Relaxed structures: In0.8125Ga0.1875As/In0.75Ga0.25P on InP(001)

Each layer is strained to the substrate's lattice, and an alloy is one quasirandom cell.

A superlattice of the two layers (As24Ga10In38P24), relaxed in r2SCAN:
96
Lattice="8.3226 0 0 0 8.3226 0 0 0 35.3509" pbc="T T T"
Ga 4.177 4.19 0.818
In 8.304 4.185 0.831
In 4.178 8.299 0.825
In 8.297 8.293 0.824
As 2.181 4.169 2.238
As 6.14 4.255 2.323
As 6.225 8.213 2.439
As 2.085 8.321 2.352
In 2.124 2.122 3.849
In 6.206 2.109 3.843
In 2.112 6.206 3.859
Ga 6.196 6.195 3.853
As 0.003 2.084 5.35
As 8.219 6.222 5.264
As 4.252 6.146 5.383
As 4.167 2.175 5.467
Ga 4.182 4.177 6.879
In 8.309 4.176 6.882
In 4.177 8.302 6.887
In 8.303 8.294 6.88
As 2.183 4.175 8.323
As 6.144 4.162 8.35
As 2.088 8.316 8.44
As 6.232 0 8.469
In 2.125 2.121 9.971
In 6.206 2.12 9.976
In 2.123 6.207 9.967
In 6.203 6.204 9.972
As 8.317 2.086 11.498
As 0.001 6.234 11.473
As 4.177 2.179 11.621
As 4.163 6.147 11.597
Ga 4.18 4.179 13.061
In 8.302 4.175 13.05
In 4.178 8.31 13.07
In 8.294 8.306 13.064
As 2.175 4.163 14.466
As 2.082 0.007 14.596
As 6.148 4.246 14.557
As 6.227 8.224 14.687
In 2.12 2.13 16.097
In 6.211 2.116 16.101
In 2.108 6.201 16.087
Ga 6.201 6.192 16.084
As 8.22 6.212 17.497
As 0.008 2.099 17.61
As 4.252 6.137 17.6
As 4.163 2.188 17.711
Ga 4.182 4.192 19.124
In 8.311 4.19 19.149
In 4.177 8.293 19.093
In 8.308 8.286 19.104
P 2.205 4.203 20.483
P 6.125 4.175 20.508
P 2.096 8.286 20.548
P 6.228 8.314 20.571
In 2.148 2.096 21.947
In 6.181 2.096 21.987
In 6.184 6.23 22.017
In 2.151 6.23 22.051
P 0.011 2.093 23.331
P 8.31 6.237 23.404
P 4.156 2.081 23.539
P 4.189 6.246 23.609
Ga 4.176 0.03 24.845
In 8.303 0.032 24.821
Ga 4.177 4.136 24.838
In 8.303 4.136 24.817
P 2.189 0.004 26.15
P 2.179 4.159 26.124
P 6.127 0.106 26.233
P 6.141 4.061 26.208
In 2.132 2.096 27.595
Ga 6.176 2.099 27.587
In 2.143 6.229 27.593
In 6.184 6.231 27.593
P 8.214 2.071 28.869
P 4.26 2.174 29.032
P 0.003 6.258 28.968
P 4.163 6.145 29.132
In 4.178 0.026 30.44
In 8.301 0.031 30.419
Ga 4.184 4.133 30.42
In 8.306 4.135 30.367
P 2.174 4.119 31.736
P 6.154 4.152 31.767
P 2.085 0.032 31.875
P 6.235 0.008 31.908
In 2.116 6.194 33.239
In 2.116 2.122 33.336
In 6.211 2.125 33.308
In 6.211 6.196 33.283
P 8.307 2.092 34.745
P 0.01 6.224 34.678
P 4.154 6.137 34.785
P 4.183 2.188 34.851
